Relaxed surfaces of Ge2AsZr3S2Se (P-4m2)

Miller indices refer to the conventional cell with roughly a = 3.7 Å, c = 24.5 Å. A slab's termination, or an adsorbate's site, needn't be the most stable one. Unless it was free, the lattice is the bulk crystal's, which may come from another functional.

A (001) slab (2 As, 4 Ge, 4 S, 2 Se and 6 Zr atoms), relaxed in r2SCAN:
18
Lattice="3.6937 0 0 0 3.6937 0 0 0 37.2952" pbc="T T F"
Se 0 1.847 7.426
Zr 1.847 0 8.549
Ge 0 0 10.673
As 1.847 1.847 10.672
Zr 0 1.847 12.856
S 1.847 0 13.671
S 0 1.847 15.618
Zr 1.847 0 16.45
Ge 0 0 18.648
Ge 1.847 1.847 18.648
Zr 0 1.847 20.845
S 1.847 0 21.677
S 0 1.847 23.624
Zr 1.847 0 24.44
Ge 0 0 26.622
As 1.847 1.847 26.623
Zr 0 1.847 28.746
Se 1.847 0 29.869
